Relaxed structures from a DFT study of OH adsorbed on bare Cu2O(111)

They can include metastable forms and reference structures, such as a clean host or a free molecule. Learned potentials proposed many of the starting structures, and made any amorphous part.

A slab (Cu64HO33, net moment 1 μB), relaxed in r2SCAN+rVV10 with the first 48 atoms held:
98
Lattice="11.9648 0 0 -5.9824 10.3618 0 0 0 26" pbc="T T F"
O 3.5 1.739 5
O 9.482 1.739 5
O 0.509 6.92 5
O 6.491 6.92 5
Cu -1.04 2.603 5.627
Cu 4.942 2.603 5.627
Cu -4.031 7.784 5.627
Cu 1.951 7.784 5.627
Cu 3.378 0.077 5.687
Cu 9.361 0.077 5.687
Cu 2.124 2.662 5.716
Cu 8.107 2.662 5.716
Cu 0.387 5.258 5.687
Cu 6.369 5.258 5.687
Cu -0.867 7.843 5.716
Cu 5.116 7.843 5.716
O 0.505 3.472 6.111
O 6.487 3.472 6.111
O -2.486 8.653 6.111
O 3.496 8.653 6.111
Cu -2.011 4.684 6.224
Cu 3.971 4.684 6.224
Cu -5.002 9.865 6.224
Cu 0.98 9.865 6.224
O -0.15 0.395 7.472
O 5.833 0.395 7.472
O -3.141 5.576 7.472
O 2.841 5.576 7.472
Cu 0.05 3.676 7.914
Cu 6.032 3.676 7.914
Cu -2.941 8.857 7.914
Cu 3.041 8.857 7.914
Cu 1.334 1.229 8.211
Cu 4.325 1.218 8.158
Cu 7.316 1.229 8.211
Cu 10.307 1.218 8.158
Cu -1.658 6.41 8.211
Cu 1.334 6.399 8.158
Cu 4.325 6.41 8.211
Cu 7.316 6.399 8.158
Cu 2.772 3.872 8.253
Cu 8.754 3.872 8.253
Cu -0.219 9.053 8.253
Cu 5.763 9.053 8.253
O 2.842 2.11 8.836
O 8.824 2.11 8.836
O -0.149 7.291 8.836
O 5.833 7.291 8.836
O 5.716 3.736 9.735
O -3.272 8.957 9.734
O 2.752 8.997 9.729
O -0.218 3.759 9.754
Cu -1.72 4.687 10.324
Cu 7.208 4.673 10.313
Cu 1.227 9.893 10.279
Cu 4.283 9.915 10.262
Cu 4.245 4.622 10.423
Cu 1.285 4.658 10.37
Cu -3.247 7.229 10.418
Cu 2.776 7.276 10.405
Cu -1.781 9.832 10.414
Cu -4.732 9.853 10.441
Cu 5.74 2.02 10.455
Cu -0.212 2.061 10.507
Cu 8.734 1.742 10.657
Cu 2.759 1.945 10.659
Cu -0.284 7.025 10.666
Cu 5.769 7.04 10.668
O 8.72 5.489 11.028
O 5.714 0.288 11.104
O 2.772 5.547 11.064
O 11.726 0.335 11.155
Cu 8.723 4.035 12.269
O 8.697 1.05 12.413
Cu 0.089 9.285 12.372
Cu 5.289 9.345 12.418
O 2.71 1.793 12.482
O -0.444 6.588 12.476
O 5.787 6.641 12.491
Cu 4.367 2.551 12.799
Cu 5.963 4.835 12.822
Cu 2.519 4.889 12.763
Cu -1.853 7.732 12.794
Cu 7.219 7.759 12.806
Cu -3.267 10.344 12.752
Cu 10.078 2.148 12.945
Cu 7.306 2.171 12.873
Cu -0.652 4.793 12.873
Cu 2.686 9.64 12.951
Cu 1.134 2.618 13.055
Cu 1.159 7.294 13.054
Cu 4.186 7.346 13.051
O -3.29 8.656 13.363
O 5.937 3.156 13.456
O -0.546 3.135 13.581
O 2.662 8.009 13.74
O 2.178 3.885 14.249
H 1.564 4.304 14.864

A slab (Cu64HO33, net moment 1 μB), relaxed in r2SCAN+rVV10 with the first 48 atoms held:
98
Lattice="11.9648 0 0 -5.9824 10.3618 0 0 0 26" pbc="T T F"
O 3.5 1.739 5
O 9.482 1.739 5
O 0.509 6.92 5
O 6.491 6.92 5
Cu -1.04 2.603 5.627
Cu 4.942 2.603 5.627
Cu -4.031 7.784 5.627
Cu 1.951 7.784 5.627
Cu 3.378 0.077 5.687
Cu 9.361 0.077 5.687
Cu 2.124 2.662 5.716
Cu 8.107 2.662 5.716
Cu 0.387 5.258 5.687
Cu 6.369 5.258 5.687
Cu -0.867 7.843 5.716
Cu 5.116 7.843 5.716
O 0.505 3.472 6.111
O 6.487 3.472 6.111
O -2.486 8.653 6.111
O 3.496 8.653 6.111
Cu -2.011 4.684 6.224
Cu 3.971 4.684 6.224
Cu -5.002 9.865 6.224
Cu 0.98 9.865 6.224
O -0.15 0.395 7.472
O 5.833 0.395 7.472
O -3.141 5.576 7.472
O 2.841 5.576 7.472
Cu 0.05 3.676 7.914
Cu 6.032 3.676 7.914
Cu -2.941 8.857 7.914
Cu 3.041 8.857 7.914
Cu 1.334 1.229 8.211
Cu 4.325 1.218 8.158
Cu 7.316 1.229 8.211
Cu 10.307 1.218 8.158
Cu -1.658 6.41 8.211
Cu 1.334 6.399 8.158
Cu 4.325 6.41 8.211
Cu 7.316 6.399 8.158
Cu 2.772 3.872 8.253
Cu 8.754 3.872 8.253
Cu -0.219 9.053 8.253
Cu 5.763 9.053 8.253
O 2.842 2.11 8.836
O 8.824 2.11 8.836
O -0.149 7.291 8.836
O 5.833 7.291 8.836
O -0.209 3.777 9.744
O 5.688 3.812 9.722
O -3.219 8.924 9.741
O 2.719 8.937 9.745
Cu 7.241 4.683 10.258
Cu 4.19 4.754 10.284
Cu -4.688 9.87 10.341
Cu 4.239 9.857 10.299
Cu -0.196 2.047 10.424
Cu 5.721 2.093 10.406
Cu -1.689 4.669 10.411
Cu -3.209 7.202 10.449
Cu -1.728 9.794 10.423
Cu 1.236 9.849 10.376
Cu 1.266 4.654 10.454
Cu 2.738 7.24 10.5
Cu 8.854 1.833 10.67
Cu 2.807 1.879 10.668
Cu 5.803 6.922 10.658
Cu -0.199 7.117 10.659
O 11.737 0.307 11.034
O 5.729 0.364 11.069
O 8.737 5.46 11.069
O 2.733 5.526 11.186
Cu 8.45 4.075 12.33
Cu 5.703 9.206 12.26
O 5.818 6.237 12.417
O 8.967 1.359 12.477
O 2.754 1.525 12.495
Cu 3.261 4.225 12.479
O -0.236 6.964 12.482
Cu 10.365 2.52 12.802
Cu 1.302 2.616 12.8
Cu -0.235 5.154 12.752
Cu -1.877 7.755 12.789
Cu -3.4 10.082 12.82
Cu 0 10.062 12.765
Cu 4.405 7.295 12.945
Cu 7.184 7.392 12.872
Cu 3.169 9.921 12.865
Cu 5.856 4.468 12.96
Cu 7.381 2.097 13.054
Cu 4.361 2.205 13.063
Cu 1.351 7.768 13.056
O -0.179 3.469 13.366
O -3.428 8.402 13.449
O 3.043 8.26 13.57
O 5.898 2.84 13.752
O 0.331 9.056 14.252
H 0.951 9.468 14.866

A slab (Cu64HO33, net moment 1 μB), relaxed in r2SCAN+rVV10 with the first 48 atoms held:
98
Lattice="11.9648 0 0 -5.9824 10.3618 0 0 0 26" pbc="T T F"
O 3.5 1.739 5
O 9.482 1.739 5
O 0.509 6.92 5
O 6.491 6.92 5
Cu -1.04 2.603 5.627
Cu 4.942 2.603 5.627
Cu -4.031 7.784 5.627
Cu 1.951 7.784 5.627
Cu 3.378 0.077 5.687
Cu 9.361 0.077 5.687
Cu 2.124 2.662 5.716
Cu 8.107 2.662 5.716
Cu 0.387 5.258 5.687
Cu 6.369 5.258 5.687
Cu -0.867 7.843 5.716
Cu 5.116 7.843 5.716
O 0.505 3.472 6.111
O 6.487 3.472 6.111
O -2.486 8.653 6.111
O 3.496 8.653 6.111
Cu -2.011 4.684 6.224
Cu 3.971 4.684 6.224
Cu -5.002 9.865 6.224
Cu 0.98 9.865 6.224
O -0.15 0.395 7.472
O 5.833 0.395 7.472
O -3.141 5.576 7.472
O 2.841 5.576 7.472
Cu 0.05 3.676 7.914
Cu 6.032 3.676 7.914
Cu -2.941 8.857 7.914
Cu 3.041 8.857 7.914
Cu 1.334 1.229 8.211
Cu 4.325 1.218 8.158
Cu 7.316 1.229 8.211
Cu 10.307 1.218 8.158
Cu -1.658 6.41 8.211
Cu 1.334 6.399 8.158
Cu 4.325 6.41 8.211
Cu 7.316 6.399 8.158
Cu 2.772 3.872 8.253
Cu 8.754 3.872 8.253
Cu -0.219 9.053 8.253
Cu 5.763 9.053 8.253
O 2.842 2.11 8.836
O 8.824 2.11 8.836
O -0.149 7.291 8.836
O 5.833 7.291 8.836
O -0.256 3.773 9.737
O 5.727 3.816 9.729
O -3.267 8.944 9.735
O 2.719 8.96 9.745
Cu 7.269 4.692 10.273
Cu 4.228 4.754 10.278
Cu -1.752 9.814 10.347
Cu -4.745 9.92 10.29
Cu -0.263 2.052 10.447
Cu 5.737 2.075 10.354
Cu -1.726 4.655 10.437
Cu 1.227 4.677 10.403
Cu 4.21 9.836 10.401
Cu 1.231 9.851 10.416
Cu -3.224 7.233 10.462
Cu 2.761 7.248 10.475
Cu 2.667 1.827 10.674
Cu 8.712 1.935 10.656
Cu 5.694 6.98 10.664
Cu -0.162 7.202 10.665
O 5.691 0.358 11.001
O 11.676 0.318 11.089
O 2.729 5.515 11.104
O 8.736 5.497 11.103
Cu 3.036 4.064 12.295
Cu 6.061 9.302 12.351
O 2.442 1.32 12.46
O 8.631 1.815 12.498
O 5.544 6.413 12.452
O -0.129 7.109 12.5
Cu 8.028 4.601 12.637
Cu -0.175 5.285 12.735
Cu 1.099 2.539 12.78
Cu 10.142 2.832 12.767
Cu -1.851 7.653 12.841
Cu 4.253 7.674 12.848
Cu 0.198 10.199 12.832
Cu 8.69 0.016 12.883
Cu 1.419 8.021 12.885
Cu 5.512 4.649 13.005
Cu 7.092 7.261 12.977
Cu -3.499 9.88 12.972
Cu 4.002 2.118 13.125
Cu 7.007 2.444 13.073
O -0.277 3.584 13.296
O 2.956 8.716 13.521
O -3.435 8.15 13.55
O 4.517 0.095 13.755
O 5.453 3.016 13.771
H -1.421 10.331 14.71

A slab (Cu64HO33, net moment 1 μB), relaxed in r2SCAN+rVV10 with the first 48 atoms held:
98
Lattice="11.9648 0 0 -5.9824 10.3618 0 0 0 26" pbc="T T F"
O 3.5 1.739 5
O 9.482 1.739 5
O 0.509 6.92 5
O 6.491 6.92 5
Cu -1.04 2.603 5.627
Cu 4.942 2.603 5.627
Cu -4.031 7.784 5.627
Cu 1.951 7.784 5.627
Cu 3.378 0.077 5.687
Cu 9.361 0.077 5.687
Cu 2.124 2.662 5.716
Cu 8.107 2.662 5.716
Cu 0.387 5.258 5.687
Cu 6.369 5.258 5.687
Cu -0.867 7.843 5.716
Cu 5.116 7.843 5.716
O 0.505 3.472 6.111
O 6.487 3.472 6.111
O -2.486 8.653 6.111
O 3.496 8.653 6.111
Cu -2.011 4.684 6.224
Cu 3.971 4.684 6.224
Cu -5.002 9.865 6.224
Cu 0.98 9.865 6.224
O -0.15 0.395 7.472
O 5.833 0.395 7.472
O -3.141 5.576 7.472
O 2.841 5.576 7.472
Cu 0.05 3.676 7.914
Cu 6.032 3.676 7.914
Cu -2.941 8.857 7.914
Cu 3.041 8.857 7.914
Cu 1.334 1.229 8.211
Cu 4.325 1.218 8.158
Cu 7.316 1.229 8.211
Cu 10.307 1.218 8.158
Cu -1.658 6.41 8.211
Cu 1.334 6.399 8.158
Cu 4.325 6.41 8.211
Cu 7.316 6.399 8.158
Cu 2.772 3.872 8.253
Cu 8.754 3.872 8.253
Cu -0.219 9.053 8.253
Cu 5.763 9.053 8.253
O 2.842 2.11 8.836
O 8.824 2.11 8.836
O -0.149 7.291 8.836
O 5.833 7.291 8.836
O -0.234 3.738 9.741
O 5.714 3.756 9.744
O -3.198 8.955 9.744
O 2.699 9.004 9.721
Cu -1.697 4.687 10.349
Cu 7.232 4.685 10.295
Cu 1.196 9.935 10.288
Cu 4.255 9.87 10.257
Cu -0.228 2.015 10.443
Cu 1.257 4.616 10.412
Cu 4.231 4.668 10.373
Cu -3.185 7.226 10.426
Cu 2.732 7.284 10.4
Cu -4.676 9.848 10.409
Cu 5.731 2.059 10.5
Cu -1.725 9.829 10.46
Cu 8.811 1.745 10.659
Cu 2.801 1.932 10.662
Cu 5.857 7.006 10.672
Cu -0.176 7.076 10.668
O 8.75 5.489 11.041
O 2.736 5.55 11.044
O 11.737 0.277 11.074
O 5.722 0.345 11.188
Cu 8.66 4.018 12.255
Cu 5.461 9.241 12.321
O 8.851 1.061 12.418
O 2.752 1.778 12.489
O 5.965 6.522 12.481
O -0.215 6.751 12.497
Cu 0.305 9.452 12.511
Cu 1.114 2.591 12.749
Cu 2.945 4.887 12.744
Cu -3.234 10.329 12.747
Cu -0.368 4.946 12.812
Cu 7.364 7.683 12.805
Cu -1.683 7.823 12.795
Cu 7.41 2.087 12.929
Cu 10.198 2.24 12.865
Cu 6.159 4.726 12.877
Cu 2.888 9.661 12.978
Cu 4.332 2.602 13.063
Cu 4.397 7.278 13.079
Cu 1.392 7.418 13.076
O -0.416 3.262 13.436
O -3.183 8.643 13.361
O 6.045 3.052 13.536
O 2.925 8.039 13.78
O 3.441 4.006 14.261
H 2.678 3.677 14.752
